Relaxed crystal structures

BaLa3SbTe3 (P4/mmm), relaxed in r2SCAN+rVV10:
{"group": "P4/mmm", "cell": {"a": 4.666, "c": 13.215}, "sites": [["Ba", "1a", 0, 0, 0], ["Te", "1c", 0.5, 0.5, 0], ["Te", "2g", 0, 0, 0.2554], ["La", "2h", 0.5, 0.5, 0.2589], ["La", "1b", 0, 0, 0.5], ["Sb", "1d", 0.5, 0.5, 0.5]]}

BaAc3SbTe3 (P4/mmm), relaxed in r2SCAN+rVV10:
{"group": "P4/mmm", "cell": {"a": 4.781, "c": 13.538}, "sites": [["Ba", "1a", 0, 0, 0], ["Te", "1c", 0.5, 0.5, 0], ["Te", "2g", 0, 0, 0.2516], ["Ac", "2h", 0.5, 0.5, 0.2564], ["Ac", "1b", 0, 0, 0.5], ["Sb", "1d", 0.5, 0.5, 0.5]]}

BaYAc2SbTe3 (P4/mmm), relaxed in r2SCAN+rVV10:
{"group": "P4/mmm", "cell": {"a": 4.696, "c": 13.272}, "sites": [["Ba", "1a", 0, 0, 0], ["Te", "1c", 0.5, 0.5, 0], ["Te", "2g", 0, 0, 0.2626], ["Ac", "2h", 0.5, 0.5, 0.2567], ["Y", "1b", 0, 0, 0.5], ["Sb", "1d", 0.5, 0.5, 0.5]]}

BaY2AcSbTe3 (P4/mmm), relaxed in r2SCAN+rVV10:
{"group": "P4/mmm", "cell": {"a": 4.619, "c": 13.065}, "sites": [["Ba", "1a", 0, 0, 0], ["Te", "1c", 0.5, 0.5, 0], ["Te", "2g", 0, 0, 0.2513], ["Y", "2h", 0.5, 0.5, 0.2646], ["Ac", "1b", 0, 0, 0.5], ["Sb", "1d", 0.5, 0.5, 0.5]]}

BaLa3Y2Sb2Te4 (P4/mmm), relaxed in r2SCAN+rVV10:
{"group": "P4/mmm", "cell": {"a": 4.578, "c": 19.349}, "sites": [["Ba", "1a", 0, 0, 0], ["Te", "1c", 0.5, 0.5, 0], ["Te", "2g", 0, 0, 0.1703], ["Y", "2h", 0.5, 0.5, 0.1724], ["La", "2g", 0, 0, 0.3343], ["Sb", "2h", 0.5, 0.5, 0.3303], ["Te", "1b", 0, 0, 0.5], ["La", "1d", 0.5, 0.5, 0.5]]}

BaLaTh2Sb3Te (P4/mmm), relaxed in r2SCAN:
{"group": "P4/mmm", "cell": {"a": 4.619, "c": 13.157}, "sites": [["Ba", "1a", 0, 0, 0], ["Te", "1c", 0.5, 0.5, 0], ["Sb", "2g", 0, 0, 0.2555], ["Th", "2h", 0.5, 0.5, 0.2599], ["La", "1b", 0, 0, 0.5], ["Sb", "1d", 0.5, 0.5, 0.5]]}

BaLa3SbTe3 (P4/mmm), relaxed in r2SCAN:
{"group": "P4/mmm", "cell": {"a": 4.69, "c": 13.299}, "sites": [["Ba", "1a", 0, 0, 0], ["Te", "1c", 0.5, 0.5, 0], ["Te", "2g", 0, 0, 0.2556], ["La", "2h", 0.5, 0.5, 0.2601], ["La", "1b", 0, 0, 0.5], ["Sb", "1d", 0.5, 0.5, 0.5]]}

BaTi3Sb4 (Fmmm), relaxed in r2SCAN+rVV10:
{"group": "Fmmm", "cell": {"a": 5.926, "b": 10.195, "c": 25.94}, "sites": [["Ba", "8i", 0, 0, 0.1987], ["Ti", "8i", 0, 0, 0.5844], ["Ti", "16j", 0.25, 0.25, 0.0858], ["Sb", "8i", 0, 0, 0.0636], ["Sb", "8h", 0, 0.3309, 0], ["Sb", "16m", 0, 0.3358, 0.1701]]}

BaLa3Ac2Sb2Te4 (P4/mmm), relaxed in r2SCAN+rVV10:
{"group": "P4/mmm", "cell": {"a": 4.702, "c": 19.911}, "sites": [["Ba", "1a", 0, 0, 0], ["Te", "1c", 0.5, 0.5, 0], ["Te", "2g", 0, 0, 0.1685], ["La", "2h", 0.5, 0.5, 0.1713], ["Ac", "2g", 0, 0, 0.3344], ["Sb", "2h", 0.5, 0.5, 0.3346], ["Te", "1b", 0, 0, 0.5], ["La", "1d", 0.5, 0.5, 0.5]]}

BaY5Sb2Te4 (P4/mmm), relaxed in r2SCAN:
{"group": "P4/mmm", "cell": {"a": 4.481, "c": 18.896}, "sites": [["Ba", "1a", 0, 0, 0], ["Te", "1c", 0.5, 0.5, 0], ["Te", "2g", 0, 0, 0.1764], ["Y", "2h", 0.5, 0.5, 0.1752], ["Y", "2g", 0, 0, 0.3379], ["Sb", "2h", 0.5, 0.5, 0.3369], ["Te", "1b", 0, 0, 0.5], ["Y", "1d", 0.5, 0.5, 0.5]]}

BaLa4Y3Sb3Te5 (P4/mmm), relaxed in r2SCAN+rVV10:
{"group": "P4/mmm", "cell": {"a": 4.553, "c": 25.682}, "sites": [["Ba", "1a", 0, 0, 0], ["Te", "1c", 0.5, 0.5, 0], ["Te", "2g", 0, 0, 0.1287], ["Y", "2h", 0.5, 0.5, 0.1305], ["La", "2g", 0, 0, 0.2531], ["Sb", "2h", 0.5, 0.5, 0.2482], ["Te", "2g", 0, 0, 0.38], ["La", "2h", 0.5, 0.5, 0.3742], ["Y", "1b", 0, 0, 0.5], ["Sb", "1d", 0.5, 0.5, 0.5]]}

BaLa3SbTe3 (R3m), relaxed in r2SCAN+rVV10:
{"group": "R3m", "cell": {"a": 4.652, "c": 46.061}, "sites": [["Ba", "3a", 0, 0, 0], ["Te", "3a", 0, 0, 0.3799], ["La", "3a", 0, 0, 0.755], ["Sb", "3a", 0, 0, 0.1269], ["La", "3a", 0, 0, 0.4996], ["Te", "3a", 0, 0, 0.8736], ["La", "3a", 0, 0, 0.2461], ["Te", "3a", 0, 0, 0.62]]}

BaLa3SbTe3 (P63mc), relaxed in r2SCAN+rVV10:
{"group": "P6_3mc", "cell": {"a": 4.627, "c": 31.294}, "sites": [["Ba", "2b", "1/3", "2/3", 0], ["Te", "2a", 0, 0, 0.0689], ["La", "2b", "1/3", "2/3", 0.6303], ["Sb", "2b", "1/3", "2/3", 0.1881], ["La", "2a", 0, 0, 0.245], ["Te", "2b", "1/3", "2/3", 0.81], ["La", "2a", 0, 0, 0.3722], ["Te", "2b", "1/3", "2/3", 0.431]]}
